Relaxed structures: Pm-3m HfIr3(100) on Fm-3m TiC(100)

5 cells of HfIr3(100) on 8 of TiC(100), with [02-1] along [001]; the film is strained by −1.5% and −1.5% in the plane and +1.3% along its normal. The learned potential PET-MAD placed the film on the substrate, for up to three pairs of terminations. DFT then relaxed up to 6 Å on each side of the interface, with the rest of the substrate held and the rest of the film rigid, and the same atoms of each slab alone.

The interface (48 C, 15 Hf, 45 Ir and 48 Ti atoms), relaxed in r2SCAN+rVV10:
156
Lattice="6.1178 6.1178 0 -6.1178 6.1178 0 0 0 35.84" pbc="T T F"
C -0.001 0 6.516
C -3.06 3.059 6.516
C -0.001 3.059 6.516
C 3.058 3.059 6.516
C -3.06 6.118 6.516
C -0.001 6.118 6.516
C 3.058 6.118 6.516
C -0.001 9.177 6.516
Ti -1.531 1.53 6.617
Ti 1.528 1.53 6.617
Ti -4.59 4.589 6.617
Ti -1.531 4.589 6.617
Ti 1.528 4.589 6.617
Ti 4.587 4.589 6.617
Ti -1.531 7.648 6.617
Ti 1.528 7.648 6.617
Ti -0.001 0.002 8.706
C 1.528 1.529 8.689
Ti -3.06 3.061 8.706
Ti -0.001 3.061 8.706
Ti 3.058 3.061 8.706
C -1.531 4.588 8.689
C 1.528 4.588 8.689
C 4.587 4.588 8.689
Ti -3.06 6.12 8.706
Ti -0.001 6.12 8.706
Ti 3.058 6.12 8.706
C -1.531 7.647 8.689
C 1.528 7.647 8.689
C 4.587 7.647 8.689
Ti -0.001 9.178 8.706
C 1.528 10.706 8.689
C 0 -0.001 10.842
C -3.059 3.058 10.842
C 0 3.058 10.842
C 3.059 3.058 10.842
C -3.059 6.117 10.842
C 0 6.117 10.842
C 3.058 6.117 10.842
C 0 9.176 10.842
Ti -1.53 1.532 10.85
Ti 1.528 1.532 10.85
Ti -4.589 4.591 10.85
Ti -1.53 4.591 10.85
Ti 1.528 4.591 10.85
Ti 4.587 4.591 10.85
Ti -1.53 7.65 10.85
Ti 1.528 7.649 10.85
Ti 0.001 0.005 13.001
C -1.532 1.533 13.022
C 1.529 1.53 13.006
Ti 0.009 3.054 12.989
Ti 3.057 3.056 13.001
C -4.586 4.591 13.022
C -1.53 4.589 13.024
C 1.526 4.587 13.022
C 4.588 4.589 13.006
Ti -3.068 6.125 12.989
Ti 0.006 6.128 12.989
Ti 3.055 6.12 13.001
C -1.528 7.646 13.022
C 1.529 7.648 13.006
Ti 0.003 9.176 13.001
Ti 3.052 9.168 12.989
Ti -1.53 4.589 15.05
Ti -1.533 1.538 15.131
Ti 1.529 1.53 15.15
Ti -4.581 4.593 15.131
Ti 1.522 4.585 15.131
Ti 4.588 4.589 15.123
Ti -1.526 7.641 15.131
Ti 1.529 7.648 15.15
C -3.052 3.081 15.19
C -0.022 3.066 15.19
C 3.053 3.064 15.154
C -6.112 6.114 15.155
C -3.038 6.112 15.19
C -0.007 6.097 15.19
C 3.063 6.124 15.155
C -0.005 9.171 15.154
Ti 3.021 3.125 17.238
Ti 3.124 6.156 17.238
Ti -0.066 9.139 17.238
Ti 0.038 12.171 17.238
C 1.529 1.53 17.29
Ti 0 2.929 17.271
C 4.588 4.589 17.292
Ti 0.13 6.118 17.271
Ti -3.058 6.249 17.271
C 1.53 7.648 17.29
Ti 2.928 9.178 17.272
C 1.546 4.582 17.547
C 4.582 7.631 17.547
C -1.523 7.665 17.547
C 1.512 10.713 17.548
C -1.528 4.589 18.297
Ir 1.53 1.53 19.341
Ir 1.53 7.648 19.341
Ir -1.98 2.741 19.404
Ir 0.32 4.138 19.405
Ir -3.376 5.04 19.405
Ir -1.077 6.437 19.405
Ir 2.714 5.118 19.485
Ir 5.118 6.465 19.485
Ir -2.056 8.831 19.484
Ir 0.348 10.179 19.484
Ir 2.146 3.32 21.415
Ir -1.528 4.589 21.402
Hf 4.59 4.589 21.448
Ir -5.202 5.858 21.415
Ir 3.321 7.033 21.415
Ir -0.259 8.263 21.415
Hf -0.281 2.136 21.462
Hf 0.925 5.836 21.462
Hf -2.775 7.042 21.462
Hf 2.137 9.46 21.462
Ir 1.531 1.53 23.445
Ir -2.137 2.757 23.426
Ir 0.305 3.98 23.426
Ir -3.361 5.198 23.426
Ir 2.753 5.199 23.426
Ir -0.919 6.422 23.426
Ir 5.2 6.426 23.426
Ir 1.531 7.648 23.445
Ir -2.138 8.87 23.426
Ir 0.309 10.097 23.426
Hf -0.306 2.143 25.4
Ir 2.143 3.366 25.439
Ir -1.528 4.589 25.439
Hf 4.588 4.59 25.4
Ir -5.198 5.813 25.439
Hf 0.917 5.813 25.4
Hf -2.753 7.037 25.4
Ir 3.367 7.036 25.439
Ir -0.304 8.26 25.439
Hf 2.141 9.484 25.4
Ir -2.136 2.753 27.425
Ir 0.311 3.974 27.424
Ir -3.359 5.198 27.424
Ir 2.758 5.2 27.425
Ir -0.913 6.424 27.425
Ir 5.206 6.421 27.424
Ir -4.584 7.647 27.425
Ir 1.535 7.645 27.424
Ir -2.136 8.868 27.424
Ir 0.311 10.095 27.425
Hf -0.305 2.141 29.379
Ir 2.147 3.361 29.362
Ir -1.524 4.584 29.362
Ir -5.194 5.808 29.362
Hf 0.919 5.812 29.379
Hf -2.752 7.035 29.379
Ir 3.371 7.032 29.362
Ir -0.3 8.255 29.362
Hf 2.143 9.482 29.379
Hf -1.528 10.706 29.379

The strained slab of Pm-3m HfIr3(100) alone (15 Hf and 45 Ir atoms), relaxed in r2SCAN+rVV10:
60
Lattice="6.1178 6.1178 0 -6.1178 6.1178 0 0 0 23.04" pbc="T T F"
Ir 1.53 1.534 6.585
Ir -2.14 2.757 6.585
Ir 0.306 3.976 6.585
Ir -3.364 5.2 6.585
Ir 2.754 5.205 6.585
Ir -0.917 6.428 6.585
Ir 5.201 6.423 6.585
Ir 1.53 7.647 6.585
Ir -2.141 8.871 6.585
Ir 0.306 10.099 6.585
Hf -0.306 2.143 8.501
Ir 2.142 3.367 8.49
Ir -1.529 4.59 8.49
Hf 4.589 4.59 8.501
Ir -5.2 5.814 8.49
Hf 0.918 5.814 8.501
Hf -2.753 7.037 8.501
Ir 3.365 7.037 8.49
Ir -0.305 8.261 8.49
Hf 2.141 9.485 8.501
Ir 1.53 1.532 10.499
Ir -2.141 2.755 10.499
Ir 0.306 3.979 10.499
Ir -3.365 5.203 10.499
Ir 2.753 5.202 10.499
Ir -0.918 6.426 10.499
Ir 5.2 6.426 10.499
Ir 1.529 7.65 10.499
Ir -2.141 8.873 10.499
Ir 0.306 10.097 10.499
Hf -0.307 2.144 12.46
Ir 2.142 3.367 12.499
Ir -1.529 4.591 12.499
Hf 4.587 4.591 12.46
Ir -5.2 5.815 12.499
Hf 0.916 5.815 12.46
Hf -2.755 7.038 12.46
Ir 3.365 7.038 12.499
Ir -0.305 8.262 12.499
Hf 2.14 9.486 12.46
Ir -2.138 2.755 14.485
Ir 0.31 3.976 14.484
Ir -3.361 5.199 14.484
Ir 2.756 5.202 14.485
Ir -0.914 6.425 14.485
Ir 5.204 6.423 14.484
Ir -4.585 7.649 14.485
Ir 1.533 7.646 14.484
Ir -2.137 8.87 14.484
Ir 0.309 10.096 14.485
Hf -0.306 2.143 16.439
Ir 2.146 3.362 16.421
Ir -1.525 4.586 16.421
Hf 4.588 4.59 16.439
Ir -5.196 5.81 16.421
Hf 0.918 5.813 16.439
Hf -2.753 7.037 16.439
Ir 3.369 7.033 16.421
Ir -0.302 8.257 16.421
Hf 2.141 9.484 16.439

The interface (48 C, 15 Hf, 45 Ir and 48 Ti atoms), relaxed in r2SCAN+rVV10:
156
Lattice="6.1178 6.1178 0 -6.1178 6.1178 0 0 0 36" pbc="T T F"
C -0.001 0 6.564
C -3.06 3.059 6.564
C -0.001 3.059 6.564
C 3.058 3.059 6.564
C -3.06 6.118 6.564
C -0.001 6.118 6.564
C 3.058 6.118 6.564
C -0.001 9.177 6.564
Ti -1.531 1.53 6.665
Ti 1.528 1.53 6.665
Ti -4.59 4.589 6.665
Ti -1.531 4.589 6.665
Ti 1.528 4.589 6.665
Ti 4.587 4.589 6.665
Ti -1.531 7.648 6.665
Ti 1.528 7.648 6.665
C 1.528 1.529 8.738
C -1.531 4.588 8.738
C 1.528 4.588 8.738
C 4.587 4.588 8.738
C -1.531 7.647 8.738
C 1.528 7.647 8.738
C 4.587 7.647 8.738
C 1.528 10.706 8.738
Ti -0.001 0.002 8.754
Ti -3.06 3.061 8.754
Ti -0.001 3.061 8.754
Ti 3.058 3.061 8.754
Ti -3.06 6.12 8.754
Ti -0.001 6.12 8.754
Ti 3.058 6.12 8.754
Ti -0.001 9.178 8.754
C 0 -0.001 10.891
Ti -1.53 1.532 10.899
Ti 1.528 1.532 10.899
C -3.059 3.058 10.891
C 0 3.058 10.891
C 3.059 3.058 10.891
Ti -4.589 4.591 10.899
Ti -1.53 4.591 10.899
Ti 1.528 4.591 10.899
Ti 4.587 4.591 10.899
C -3.059 6.117 10.891
C 0 6.117 10.891
C 3.058 6.117 10.891
Ti -1.53 7.65 10.899
Ti 1.528 7.649 10.899
C 0 9.176 10.891
Ti -0.007 3.049 13.034
Ti -3.049 3.054 13.034
Ti -3.055 6.123 13.032
Ti -0.005 6.123 13.032
Ti 3.064 6.129 13.034
Ti 6.107 6.125 13.034
Ti -3.055 9.173 13.032
Ti -0.005 9.173 13.032
C -1.53 1.531 13.071
C 1.527 1.529 13.073
C -4.589 4.59 13.073
C -1.528 4.588 13.072
C 1.529 4.59 13.073
C 4.586 4.591 13.073
C -1.53 7.648 13.054
C 1.53 7.65 13.073
Ti -4.589 4.589 15.099
Ti 1.529 4.589 15.099
Ti -1.53 1.53 15.203
C 0.002 3.077 15.246
C 3.04 3.061 15.223
Ti -1.521 4.595 15.168
Ti 4.579 4.584 15.168
C -6.101 6.116 15.246
C -3.06 6.1 15.223
C 0.018 6.118 15.223
C 3.056 6.102 15.246
Ti -4.583 7.64 15.168
Ti -1.53 7.648 15.164
Ti 1.523 7.657 15.168
C 0 9.196 15.223
C 3.041 9.18 15.246
Ti 0.029 0.084 17.28
Ti -0.084 3.089 17.28
Ti -2.979 6.103 17.288
Ti 3.142 6.09 17.28
Ti 0.016 6.199 17.288
C -1.53 7.648 17.343
Ti -3.075 9.097 17.288
Ti 3.029 9.095 17.28
Ti -0.081 9.194 17.288
C -1.53 1.531 17.408
C -1.505 4.601 17.621
C 4.563 4.578 17.621
C -4.578 7.623 17.621
C 1.518 7.674 17.621
C -4.589 4.59 18.129
C 1.529 4.59 18.13
Ir -1.53 1.531 19.46
Ir 3.301 4.083 19.557
Ir -0.243 5.096 19.557
Ir -4.082 6.362 19.557
Hf -1.53 7.649 19.635
Ir 1.023 8.936 19.557
Hf 0.999 2.669 19.728
Hf -2.668 4.059 19.727
Hf 2.06 6.511 19.727
Hf -0.391 11.238 19.728
Ir 0.277 0.9 21.63
Ir -0.899 3.337 21.63
Ir -4.588 4.59 21.601
Ir 1.529 4.59 21.601
Ir -2.118 5.821 21.569
Ir 3.958 5.843 21.63
Ir 0.298 7.06 21.569
Ir -3.357 8.237 21.569
Ir 2.782 8.279 21.63
Ir -0.941 9.476 21.569
Ir -1.53 1.531 23.634
Hf 0.925 2.756 23.615
Hf -2.755 3.985 23.615
Ir 3.367 3.979 23.605
Ir -0.308 5.2 23.605
Ir -3.978 6.428 23.605
Hf 2.134 6.423 23.615
Hf -1.53 7.649 23.619
Ir 0.919 8.87 23.605
Hf -0.304 11.312 23.615
Ir 0.306 0.919 25.602
Ir -0.918 3.366 25.602
Ir -4.588 4.59 25.602
Ir 1.53 4.589 25.602
Ir -2.141 5.813 25.602
Ir 3.976 5.814 25.602
Ir 0.306 7.037 25.602
Ir -3.365 8.261 25.602
Ir 2.753 8.26 25.602
Ir -0.917 9.484 25.602
Ir -1.53 1.532 27.604
Hf 0.917 2.756 27.564
Hf -2.754 3.98 27.564
Ir 3.364 3.979 27.604
Ir -0.307 5.202 27.604
Ir -3.978 6.426 27.604
Hf 2.14 6.427 27.564
Hf -1.53 7.65 27.564
Ir 0.917 8.873 27.604
Hf -0.307 11.321 27.564
Ir 0.307 0.921 29.493
Ir -0.916 3.364 29.494
Ir -4.587 4.587 29.494
Ir 1.53 4.591 29.493
Ir -2.14 5.815 29.493
Ir 3.978 5.811 29.494
Ir 0.307 7.034 29.494
Ir -3.363 8.258 29.494
Ir 2.754 8.262 29.493
Ir -0.917 9.485 29.493

The strained slab of Pm-3m HfIr3(100) alone (15 Hf and 45 Ir atoms), relaxed in r2SCAN+rVV10:
60
Lattice="6.1178 6.1178 0 -6.1178 6.1178 0 0 0 23.04" pbc="T T F"
Ir -1.528 1.531 6.625
Hf 0.917 2.756 6.618
Hf -2.754 3.979 6.618
Ir 3.366 3.978 6.625
Ir -0.305 5.202 6.625
Ir -3.976 6.425 6.625
Hf 2.141 6.426 6.618
Hf -1.53 7.65 6.618
Ir 0.919 8.872 6.625
Hf -0.307 11.32 6.618
Ir 0.306 0.92 8.559
Ir -0.917 3.366 8.559
Ir -4.588 4.59 8.559
Ir 1.53 4.591 8.559
Ir -2.141 5.814 8.559
Ir 3.977 5.814 8.559
Ir 0.306 7.037 8.559
Ir -3.365 8.261 8.559
Ir 2.753 8.261 8.559
Ir -0.917 9.485 8.559
Ir -1.529 1.532 10.556
Hf 0.917 2.756 10.568
Hf -2.753 3.979 10.568
Ir 3.365 3.979 10.556
Ir -0.306 5.202 10.556
Ir -3.976 6.426 10.556
Hf 2.141 6.426 10.568
Hf -1.53 7.65 10.568
Ir 0.918 8.873 10.556
Hf -0.306 11.321 10.568
Ir 0.306 0.92 12.546
Ir -0.918 3.368 12.546
Ir -4.589 4.591 12.546
Ir 1.53 4.59 12.546
Ir -2.141 5.814 12.546
Ir 3.976 5.815 12.546
Ir 0.306 7.038 12.546
Ir -3.365 8.262 12.546
Ir 2.753 8.261 12.546
Ir -0.917 9.485 12.546
Ir -1.531 1.533 14.548
Hf 0.917 2.757 14.508
Hf -2.754 3.981 14.508
Ir 3.364 3.98 14.548
Ir -0.307 5.204 14.548
Ir -3.978 6.427 14.548
Hf 2.14 6.428 14.508
Hf -1.53 7.652 14.508
Ir 0.917 8.874 14.548
Hf -0.307 11.322 14.508
Ir 0.306 0.922 16.437
Ir -0.916 3.365 16.438
Ir -4.587 4.588 16.438
Ir 1.53 4.592 16.437
Ir -2.141 5.816 16.437
Ir 3.978 5.812 16.438
Ir 0.307 7.035 16.438
Ir -3.363 8.259 16.438
Ir 2.754 8.263 16.437
Ir -0.917 9.487 16.437
